Relaxed structures: BN on ZrSe3

In the stack, the two sheets are strained by up to about 3% to share a cell.

The stack (B15N15Se24Zr8), relaxed in r2SCAN+rVV10:
62
Lattice="7.5156 0 0 3.7578 10.8686 0 0 0 23.7344" pbc="T T F"
Se 2.818 0.45 7.026
Se 6.576 0.45 7.026
Se 2.818 3.534 6.999
Se 6.576 3.534 6.999
Se 2.818 5.884 7.026
Se 6.576 5.884 7.026
Se 6.576 8.968 6.999
Se 10.334 8.968 6.999
Zr 4.697 4.697 8.645
Zr 8.455 4.697 8.645
Zr 4.697 10.132 8.645
Zr 8.455 10.132 8.645
Se 0.939 1.981 9.61
Se 4.697 1.981 9.61
Se 4.697 7.415 9.61
Se 8.455 7.415 9.61
Se 2.819 4.693 10.631
Se 6.577 4.693 10.631
Se 6.577 10.127 10.631
Se 10.334 10.127 10.631
Zr 2.819 1.976 11.595
Zr 6.576 1.976 11.595
Zr 2.819 7.411 11.596
Zr 6.576 7.411 11.596
Se 0.938 0.788 13.214
Se 4.698 0.788 13.214
Se 4.696 3.141 13.24
Se 8.457 3.141 13.239
Se 4.698 6.223 13.215
Se 8.454 6.224 13.215
Se 4.698 8.574 13.241
Se 8.455 8.574 13.241
B 0.31 0.17 16.734
B 2.815 0.17 16.734
B 5.32 0.17 16.734
N 1.563 0.895 16.738
N 4.067 0.895 16.737
N 6.573 0.895 16.733
B 1.562 2.343 16.735
B 4.068 2.343 16.735
B 6.573 2.343 16.735
N 2.815 3.068 16.733
N 5.321 3.068 16.739
N 7.825 3.068 16.738
B 2.815 4.517 16.733
B 5.32 4.517 16.734
B 7.826 4.517 16.733
N 4.068 5.242 16.736
N 6.573 5.242 16.732
N 9.078 5.241 16.736
B 4.068 6.69 16.733
B 6.573 6.691 16.733
B 9.078 6.69 16.733
N 2.815 7.416 16.731
N 5.32 7.416 16.736
N 7.826 7.416 16.736
B 5.32 8.865 16.733
B 7.826 8.865 16.733
B 10.331 8.865 16.733
N 4.068 9.59 16.736
N 6.573 9.59 16.732
N 9.078 9.59 16.737
